Relaxed crystal structures

BiPO4 (P21/m), relaxed in PBE:
{"group": "P2_1/m", "cell": {"a": 4.811, "b": 7.23, "c": 4.922, "beta": 97.16}, "sites": [["Bi", "2e", 0.1495, 0.25, 0.1468], ["P", "2e", 0.6867, 0.25, 0.634], ["O", "2e", 0.364, 0.25, 0.6183], ["O", "2e", 0.7509, 0.25, 0.3302], ["O", "4f", 0.177, 0.5815, 0.2017]]}

Tl3PO4 (P63), relaxed in PBE:
{"group": "P6_3", "cell": {"a": 8.94, "c": 5.219}, "sites": [["Tl", "6c", 0.3737, 0.2834, 0.25], ["P", "2b", "1/3", "2/3", 0.2597], ["O", "2b", "1/3", "2/3", 0.5627], ["O", "6c", 0.3997, 0.8553, 0.1651]]}

LuPO4 (I41/a), relaxed in PBE:
{"group": "I4_1/a", "origin": 2, "cell": {"a": 4.803, "c": 11.164}, "sites": [["Lu", "4b", 0, 0.25, 0.625], ["P", "4a", 0, 0.25, 0.125], ["O", "16f", 0.1301, 0.0061, 0.1989]]}

Yb3(PO4)2 (R-3m), relaxed in PBE:
{"group": "R-3m", "cell": {"a": 5.351, "c": 19.11}, "sites": [["Yb", "3a", 0, 0, 0], ["Yb", "6c", 0, 0, 0.2037], ["P", "6c", 0, 0, 0.4052], ["O", "6c", 0, 0, 0.3246], ["O", "18h", -0.1589, 0.1589, 0.4328]]}

BiPO4 (I41/a), relaxed in PBE:
{"group": "I4_1/a", "origin": 2, "cell": {"a": 4.951, "c": 11.899}, "sites": [["Bi", "4b", 0, 0.25, 0.625], ["P", "4a", 0, 0.25, 0.125], ["O", "16f", 0.1189, 0.0133, 0.1967]]}

Pb4O(PO4)2 (C2), relaxed in PBE:
{"group": "C2", "cell": {"a": 13.967, "b": 5.874, "c": 7.364, "beta": 118.94}, "sites": [["Pb", "4c", 0.1737, 0.02, 0.1123], ["Pb", "4c", 0.0364, 0.418, 0.2932], ["P", "4c", 0.1962, 0.0276, 0.666], ["O", "4c", 0.1384, 0.083, 0.4274], ["O", "4c", 0.322, 0.0733, 0.7656], ["O", "4c", 0.15, 0.1965, 0.7695], ["O", "4c", 0.1759, -0.2229, 0.7046], ["O", "2a", 0, 0.2245, 0]]}

Pb3(PO4)2 (Cm), relaxed in PBE:
{"group": "Cm", "cell": {"a": 9.857, "b": 5.619, "c": 7.625, "beta": 114.71}, "sites": [["Pb", "2a", 0.027, 0, -0.015], ["Pb", "2a", 0.2602, 0, 0.6335], ["Pb", "2a", 0.8317, 0, 0.3399], ["P", "2a", 0.4007, 0, 0.1885], ["P", "2a", 0.6078, 0, 0.7854], ["O", "2a", 0.3135, 0, -0.0349], ["O", "2a", 0.2825, 0, 0.2773], ["O", "4b", 0.4964, 0.2311, 0.2577], ["O", "2a", 0.6674, 0, 0.0091], ["O", "2a", 0.7347, 0, 0.7165], ["O", "4b", 0.5015, 0.2221, 0.705]]}

Lu4O3(PO4)2 (P1), relaxed in PBE:
{"group": "P1", "cell": {"a": 4.258, "b": 8.034, "c": 6.635, "alpha": 110.89, "beta": 73.14, "gamma": 91.14}, "sites": [["Lu", "1a", 0.336, 0.097, 0.329], ["Lu", "1a", 0.4042, 0.5514, 0.2577], ["Lu", "1a", 0.6832, 0.9237, 0.6766], ["Lu", "1a", 0.6956, 0.4386, 0.6149], ["P", "1a", 0.1286, 0.2253, -0.0618], ["P", "1a", 1.0106, 0.7643, -0.0145], ["O", "1a", 0.7405, 0.1305, 0.4793], ["O", "1a", 0.8151, 0.6409, 0.4402], ["O", "1a", 0.2499, 0.3866, 0.4662], ["O", "1a", 0.3262, 0.1069, 0.0061], ["O", "1a", 0.3365, 0.3823, 0.9139], ["O", "1a", 0.7979, 0.3019, 0.1149], ["O", "1a", 1.1239, 0.0849, 0.6999], ["O", "1a", 0.7759, 0.9189, 1.0076], ["O", "1a", 0.8052, 0.599, -0.0397], ["O", "1a", 0.2999, 0.7275, 0.7642], ["O", "1a", 0.1528, 0.8083, 0.1891]]}

Bi4O3(PO4)2 (P1), relaxed in PBE:
{"group": "P1", "cell": {"a": 4.562, "b": 9.085, "c": 7.293, "alpha": 113.7, "beta": 70.59, "gamma": 93.89}, "sites": [["Bi", "1a", 0.336, 0.097, 0.32], ["Bi", "1a", 0.5796, 0.4982, 0.2351], ["Bi", "1a", 0.7175, 0.8664, 0.6798], ["Bi", "1a", 0.739, 0.423, 0.6241], ["P", "1a", 0.2096, 0.1965, 0.9076], ["P", "1a", 0.0325, 0.759, 0.9791], ["O", "1a", 0.8542, 0.1733, 0.4399], ["O", "1a", 0.8772, 0.6092, 0.4353], ["O", "1a", 0.3597, 0.3736, 0.4572], ["O", "1a", 0.3568, 0.0926, -0.0122], ["O", "1a", 0.4188, 0.3357, 0.8909], ["O", "1a", 0.8863, 0.2733, 0.0771], ["O", "1a", 0.1864, 0.0762, 0.6898], ["O", "1a", 0.8021, 0.8694, -0.0419], ["O", "1a", 0.8945, 0.5954, 0.9625], ["O", "1a", 0.3299, 0.7223, 0.775], ["O", "1a", 0.0906, 0.844, 0.1904]]}

TaO(PO4) (P4/nmm), relaxed in PBE:
{"group": "P4/nmm", "origin": 2, "cell": {"a": 6.515, "c": 4.057}, "sites": [["Ta", "2c", 0.25, 0.25, 0.2651], ["P", "2a", 0.75, 0.25, 0], ["O", "2c", 0.25, 0.25, 0.7128], ["O", "8i", 0.25, 0.5551, 0.2157]]}

LuPO4 (I41/amd), relaxed in PBE:
{"group": "I4_1/amd", "origin": 2, "cell": {"a": 6.883, "c": 5.996}, "sites": [["Lu", "4a", 0, 0.75, 0.125], ["P", "4b", 0, 0.25, 0.375], ["O", "16h", 0, 0.0742, 0.2119]]}
